Relaxed crystal structures

GdMg7 (Cmcm), relaxed in PBE:
{"group": "Cmcm", "cell": {"a": 6.646, "b": 22.643, "c": 5.174}, "sites": [["Gd", "4c", 0, 0.2109, 0.25], ["Mg", "4c", 0, 0.4608, 0.25], ["Mg", "4c", 0, 0.6998, 0.25], ["Mg", "4c", 0, 0.9556, 0.25], ["Mg", "8g", 0.246, 0.3384, 0.25], ["Mg", "8g", 0.2487, 0.0789, 0.25]]}

Ca2GdMg2 (I4/mmm), relaxed in PBE:
{"group": "I4/mmm", "cell": {"a": 3.873, "c": 21.489}, "sites": [["Gd", "2a", 0, 0, 0], ["Mg", "4e", 0, 0, 0.4117], ["Ca", "4e", 0, 0, 0.1836]]}

GdMgZn (P-62m), relaxed in PBE:
{"group": "P-62m", "cell": {"a": 7.434, "c": 4.391}, "sites": [["Gd", "3f", 0.5838, 0, 0], ["Mg", "3g", 0.243, 0, 0.5], ["Zn", "1a", 0, 0, 0], ["Zn", "2d", "1/3", "2/3", 0.5]]}

Sr2Gd3Mg4 (I4/mmm), relaxed in PBE:
{"group": "I4/mmm", "cell": {"a": 3.916, "c": 38.158}, "sites": [["Gd", "2a", 0, 0, 0], ["Gd", "4e", 0, 0, 0.0978], ["Mg", "4e", 0, 0, 0.4509], ["Mg", "4e", 0, 0, 0.354], ["Sr", "4e", 0, 0, 0.206]]}

Ca4Gd2Mg3 (I4/mmm), relaxed in PBE:
{"group": "I4/mmm", "cell": {"a": 3.861, "c": 40.486}, "sites": [["Mg", "2a", 0, 0, 0], ["Gd", "4e", 0, 0, 0.4534], ["Mg", "4e", 0, 0, 0.0939], ["Ca", "4e", 0, 0, 0.3551], ["Ca", "4e", 0, 0, 0.215]]}

Ca4GdMg4 (I4/mmm), relaxed in PBE:
{"group": "I4/mmm", "cell": {"a": 3.914, "c": 37.282}, "sites": [["Gd", "2a", 0, 0, 0], ["Mg", "4e", 0, 0, 0.45], ["Ca", "4e", 0, 0, 0.1046], ["Mg", "4e", 0, 0, 0.3405], ["Ca", "4e", 0, 0, 0.213]]}

Ca3GdMg4 (Im-3m), relaxed in PBE:
{"group": "Im-3m", "cell": {"a": 7.849}, "sites": [["Gd", "2a", 0, 0, 0], ["Ca", "6b", 0, 0.5, 0.5], ["Mg", "8c", 0.25, 0.25, 0.25]]}

Ca3YMg4 (Im-3m), no spin, relaxed in PBE:
{"group": "Im-3m", "cell": {"a": 7.833}, "sites": [["Y", "2a", 0, 0, 0], ["Ca", "6b", 0, 0.5, 0.5], ["Mg", "8c", 0.25, 0.25, 0.25]]}

GdYb2Mg2 (I4/mmm), relaxed in PBE:
{"group": "I4/mmm", "cell": {"a": 3.806, "c": 20.817}, "sites": [["Gd", "2a", 0, 0, 0], ["Mg", "4e", 0, 0, 0.4067], ["Yb", "4e", 0, 0, 0.1882]]}
